Relaxed structures: F-43m LiZnN(110) on Fd-3m Ge(110)

4 cells of LiZnN(110) on 3 of Ge(110), with [1-10] along [1-1-2]; the film is strained by +0.8% and +0.8% in the plane and −0.2% along its normal. The learned potential PET-MAD placed the film on the substrate, for up to three pairs of terminations. DFT then relaxed up to 6 Å on each side of the interface, with the rest of the substrate held and the rest of the film rigid, and the same atoms of each slab alone.

The interface (66 Ge, 6 H, 52 Li, 52 N and 52 Zn atoms), relaxed in r2SCAN+rVV10:
228
Lattice="4.0008 5.658 0 -8.0016 5.658 0 0 0 57.6" pbc="T T F"
H 0.011 1.942 6.812
H -6 5.136 6.808
H -1.999 5.136 6.808
H 2.002 5.136 6.808
H -3.99 7.6 6.812
H 0.011 7.6 6.812
Ge -3.997 2.852 8.054
Ge 0.004 2.852 8.054
Ge -1.997 4.229 8.054
Ge 2.004 4.229 8.054
Ge -3.997 8.509 8.054
Ge -1.997 9.887 8.054
Ge 0.004 1.418 10.025
Ge -5.998 5.659 10.025
Ge -1.997 5.659 10.025
Ge 2.004 5.659 10.025
Ge -3.997 7.076 10.025
Ge 0.004 7.076 10.025
Ge -3.999 2.829 12.027
Ge 0.002 2.829 12.027
Ge -5.999 4.246 12.027
Ge -1.998 4.246 12.027
Ge 2.003 4.246 12.027
Ge -3.999 8.487 12.027
Ge 0 1.415 14.028
Ge -6.001 5.658 14.028
Ge -2 5.658 14.028
Ge 2 5.658 14.028
Ge -4.001 7.072 14.028
Ge 0 7.072 14.028
Ge -4.001 2.829 16.028
Ge 0 2.829 16.028
Ge -6.001 4.244 16.028
Ge -2 4.244 16.028
Ge 2 4.244 16.028
Ge -4.001 8.487 16.028
Ge 0 1.415 18.029
Ge -6.001 5.658 18.029
Ge -2 5.658 18.029
Ge 2 5.658 18.029
Ge -4.001 7.072 18.029
Ge 0 7.072 18.029
Ge -4.001 2.829 20.029
Ge 0 2.829 20.029
Ge -6.001 4.244 20.029
Ge -2 4.244 20.029
Ge 2 4.244 20.029
Ge -4.001 8.487 20.029
Ge 0 1.415 22.03
Ge -6.001 5.658 22.03
Ge -2 5.658 22.03
Ge 2 5.658 22.03
Ge -4.001 7.072 22.03
Ge 0 7.072 22.03
Ge -4.057 8.575 23.924
Ge -0.034 2.885 24.005
Ge -2.082 4.207 24.035
Ge -6.05 4.282 24.024
Ge 1.968 4.317 24.078
Ge -0.083 8.431 24.093
Ge -4.095 7.157 25.835
Ge -6.098 5.8 25.941
Ge -2.234 5.639 26.003
Ge -0.066 1.636 26.073
Ge 2.032 5.716 26.147
Ge -0.122 6.879 26.059
Ge -6.092 4.368 27.867
Ge -3.846 8.338 27.891
Ge -0.376 8.318 27.991
Ge -0.35 3.019 28.139
Ge -2.46 4.285 28.072
Ge 2.396 4.34 28.215
Li -6.943 5.741 29.842
Li -0.767 5.675 29.773
Zn -2.836 7.089 29.79
Zn -0.82 1.447 29.94
N -2.835 4.968 29.907
N -0.799 7.759 29.869
Li -2.879 2.741 30.05
Zn -4.915 4.37 30.029
N 2.915 5.019 29.954
Li -5.113 7.896 29.968
Zn 1.038 3.889 30.248
N 1.091 1.931 30.42
Zn -3.949 9.755 31.519
Li 2.081 5.653 31.643
N -1.939 2.081 31.727
Zn -1.842 4.188 31.676
N -5.908 4.819 31.736
N 0.072 4.916 31.694
Li -3.794 5.671 31.674
Zn 0.113 6.999 31.722
N -3.855 7.688 31.671
Li -1.901 8.427 31.674
Li 0.042 2.597 31.896
Zn -5.909 6.882 31.91
Li -2.897 2.776 33.405
Zn -4.889 4.169 33.407
Zn 1.101 4.167 33.421
N -2.899 4.891 33.392
N 3.074 4.859 33.37
Li -6.973 5.468 33.416
Li -0.918 5.585 33.427
Zn -2.9 7.021 33.418
N -0.901 7.701 33.4
Li -4.885 8.446 33.404
Zn -0.944 1.285 33.472
N 1.061 2.041 33.527
N -1.918 2.041 35.131
Li 0.082 2.748 35.131
Zn -1.918 4.163 35.131
N -5.919 4.87 35.131
N 0.082 4.87 35.131
Li -3.919 5.577 35.131
Li 2.082 5.577 35.131
Zn -5.919 6.992 35.131
Zn 0.082 6.992 35.131
N -3.919 7.699 35.131
Li -1.918 8.406 35.131
Zn -3.919 9.821 35.131
Zn -0.918 1.334 36.845
N 1.082 2.041 36.845
Li -2.919 2.748 36.845
Zn -4.919 4.163 36.845
Zn 1.082 4.163 36.845
N -2.919 4.87 36.845
N 3.083 4.87 36.845
Li -6.919 5.577 36.845
Li -0.918 5.577 36.845
Zn -2.919 6.992 36.845
N -0.918 7.699 36.845
Li -4.919 8.406 36.845
N -1.918 2.041 38.559
Li 0.082 2.748 38.559
Zn -1.918 4.163 38.559
N -5.919 4.87 38.559
N 0.082 4.87 38.559
Li -3.919 5.577 38.559
Li 2.082 5.577 38.559
Zn -5.919 6.992 38.559
Zn 0.082 6.992 38.559
N -3.919 7.699 38.559
Li -1.918 8.406 38.559
Zn -3.919 9.821 38.559
Zn -0.918 1.334 40.273
N 1.082 2.041 40.273
Li -2.919 2.748 40.273
Zn -4.919 4.163 40.273
Zn 1.082 4.163 40.273
N -2.919 4.87 40.273
N 3.083 4.87 40.273
Li -6.919 5.577 40.273
Li -0.918 5.577 40.273
Zn -2.919 6.992 40.273
N -0.918 7.699 40.273
Li -4.919 8.406 40.273
N -1.918 2.041 41.986
Li 0.082 2.748 41.986
Zn -1.918 4.163 41.986
N -5.919 4.87 41.986
N 0.082 4.87 41.986
Li -3.919 5.577 41.986
Li 2.082 5.577 41.986
Zn -5.919 6.992 41.986
Zn 0.082 6.992 41.986
N -3.919 7.699 41.986
Li -1.918 8.406 41.986
Zn -3.919 9.821 41.986
Zn -0.918 1.334 43.7
N 1.082 2.041 43.7
Li -2.919 2.748 43.7
Zn -4.919 4.163 43.7
Zn 1.082 4.163 43.7
N -2.919 4.87 43.7
N 3.083 4.87 43.7
Li -6.919 5.577 43.7
Li -0.918 5.577 43.7
Zn -2.919 6.992 43.7
N -0.918 7.699 43.7
Li -4.919 8.406 43.7
N -1.918 2.041 45.414
Li 0.082 2.748 45.414
Zn -1.918 4.163 45.414
N -5.919 4.87 45.414
N 0.082 4.87 45.414
Li -3.919 5.577 45.414
Li 2.082 5.577 45.414
Zn -5.919 6.992 45.414
Zn 0.082 6.992 45.414
N -3.919 7.699 45.414
Li -1.918 8.406 45.414
Zn -3.919 9.821 45.414
Zn -0.901 1.323 47.094
N 1.083 2.041 47.102
Li -2.912 2.741 47.133
Zn -4.902 4.152 47.094
Zn 1.099 4.152 47.094
N -2.918 4.87 47.102
N 3.083 4.87 47.102
Li -6.913 5.57 47.133
Li -0.911 5.57 47.133
Zn -2.901 6.981 47.094
N -0.918 7.699 47.102
Li -4.912 8.399 47.133
Li 0.042 2.776 48.749
Li -3.959 5.605 48.749
Li 2.042 5.605 48.749
Li -1.959 8.434 48.749
N -1.924 2.044 48.864
Zn -1.932 4.171 48.88
N -5.924 4.873 48.864
N 0.077 4.873 48.864
Zn -5.933 7 48.88
Zn 0.068 7.001 48.88
N -3.924 7.702 48.864
Zn -3.932 9.829 48.88
Zn -0.725 1.197 50.314
Zn -4.726 4.026 50.314
Zn 1.275 4.026 50.314
Zn -2.725 6.855 50.314
N 1.06 2.058 50.465
N -2.941 4.887 50.465
N 3.06 4.887 50.465
N -0.941 7.716 50.465
Li -2.906 2.738 50.814
Li -6.906 5.567 50.814
Li -0.905 5.567 50.814
Li -4.906 8.396 50.814

The strained slab of F-43m LiZnN(110) alone (52 Li, 52 N and 52 Zn atoms), relaxed in r2SCAN+rVV10:
156
Lattice="4.0008 5.658 0 -8.0016 5.658 0 0 0 34.56" pbc="T T F"
Li -3.053 2.882 6.744
Li -7.054 5.711 6.74
Li -1.054 5.713 6.739
Li -5.054 8.54 6.746
N 0.912 2.199 7.091
N -3.088 5.029 7.091
N 2.914 5.029 7.09
N -1.087 7.857 7.091
Zn -0.872 1.34 7.241
Zn -4.872 4.17 7.239
Zn 1.128 4.171 7.239
Zn -2.873 6.999 7.241
N -2.069 2.187 8.689
Zn -2.076 4.314 8.672
N -6.069 5.015 8.689
N -0.068 5.016 8.689
Zn -6.077 7.142 8.672
Zn -0.076 7.141 8.672
N -4.069 7.844 8.689
Zn -4.077 9.972 8.673
Li -0.1 2.917 8.805
Li -4.102 5.746 8.807
Li 1.899 5.745 8.806
Li -2.102 8.575 8.805
Li -3.055 2.882 10.416
Li -7.055 5.711 10.417
Li -1.054 5.711 10.417
Li -5.055 8.54 10.416
Zn -1.047 1.466 10.46
N 0.937 2.183 10.451
Zn -5.048 4.295 10.46
Zn 0.954 4.294 10.46
N -3.064 5.012 10.451
N 2.938 5.013 10.451
Zn -3.046 7.123 10.46
N -1.063 7.842 10.451
N -2.065 2.184 12.138
Li -0.064 2.891 12.138
Zn -2.065 4.306 12.138
N -6.065 5.013 12.138
N -0.064 5.013 12.138
Li -4.065 5.72 12.138
Li 1.936 5.72 12.138
Zn -6.065 7.135 12.138
Zn -0.064 7.135 12.138
N -4.065 7.842 12.138
Li -2.065 8.549 12.138
Zn -4.065 9.964 12.138
Zn -1.064 1.477 13.852
N 0.936 2.184 13.852
Li -3.065 2.891 13.852
Zn -5.065 4.306 13.852
Zn 0.936 4.306 13.852
N -3.065 5.013 13.852
N 2.936 5.013 13.852
Li -7.066 5.72 13.852
Li -1.064 5.72 13.852
Zn -3.065 7.135 13.852
N -1.064 7.842 13.852
Li -5.065 8.549 13.852
N -2.065 2.184 15.566
Li -0.064 2.891 15.566
Zn -2.065 4.306 15.566
N -6.065 5.013 15.566
N -0.064 5.013 15.566
Li -4.065 5.72 15.566
Li 1.936 5.72 15.566
Zn -6.065 7.135 15.566
Zn -0.064 7.135 15.566
N -4.065 7.842 15.566
Li -2.065 8.549 15.566
Zn -4.065 9.964 15.566
Zn -1.064 1.477 17.28
N 0.936 2.184 17.28
Li -3.065 2.891 17.28
Zn -5.065 4.306 17.28
Zn 0.936 4.306 17.28
N -3.065 5.013 17.28
N 2.936 5.013 17.28
Li -7.066 5.72 17.28
Li -1.064 5.72 17.28
Zn -3.065 7.135 17.28
N -1.064 7.842 17.28
Li -5.065 8.549 17.28
N -2.065 2.184 18.994
Li -0.064 2.891 18.994
Zn -2.065 4.306 18.994
N -6.065 5.013 18.994
N -0.064 5.013 18.994
Li -4.065 5.72 18.994
Li 1.936 5.72 18.994
Zn -6.065 7.135 18.994
Zn -0.064 7.135 18.994
N -4.065 7.842 18.994
Li -2.065 8.549 18.994
Zn -4.065 9.964 18.994
Zn -1.064 1.477 20.708
N 0.936 2.184 20.708
Li -3.065 2.891 20.708
Zn -5.065 4.306 20.708
Zn 0.936 4.306 20.708
N -3.065 5.013 20.708
N 2.936 5.013 20.708
Li -7.066 5.72 20.708
Li -1.064 5.72 20.708
Zn -3.065 7.135 20.708
N -1.064 7.842 20.708
Li -5.065 8.549 20.708
N -2.065 2.184 22.421
Li -0.064 2.891 22.421
Zn -2.065 4.306 22.421
N -6.065 5.013 22.421
N -0.064 5.013 22.421
Li -4.065 5.72 22.421
Li 1.936 5.72 22.421
Zn -6.065 7.135 22.421
Zn -0.064 7.135 22.421
N -4.065 7.842 22.421
Li -2.065 8.549 22.421
Zn -4.065 9.964 22.421
Zn -1.047 1.466 24.102
N 0.936 2.184 24.109
Li -3.058 2.884 24.141
Zn -5.048 4.295 24.102
Zn 0.953 4.295 24.102
N -3.064 5.013 24.109
N 2.937 5.014 24.109
Li -7.059 5.713 24.141
Li -1.057 5.713 24.141
Zn -3.048 7.124 24.102
N -1.064 7.843 24.109
Li -5.058 8.542 24.141
Li -0.105 2.92 25.757
Li -4.106 5.749 25.757
Li 1.896 5.749 25.757
Li -2.105 8.578 25.757
N -2.07 2.187 25.871
Zn -2.078 4.315 25.887
N -6.071 5.016 25.871
N -0.069 5.016 25.871
Zn -6.079 7.144 25.887
Zn -0.078 7.144 25.887
N -4.07 7.845 25.871
Zn -4.079 9.973 25.887
Zn -0.871 1.34 27.322
Zn -4.872 4.169 27.322
Zn 1.129 4.169 27.322
Zn -2.872 6.998 27.322
N 0.913 2.201 27.472
N -3.087 5.03 27.472
N 2.914 5.03 27.472
N -1.087 7.859 27.472
Li -3.052 2.881 27.821
Li -7.053 5.71 27.821
Li -1.051 5.71 27.821
Li -5.052 8.539 27.821
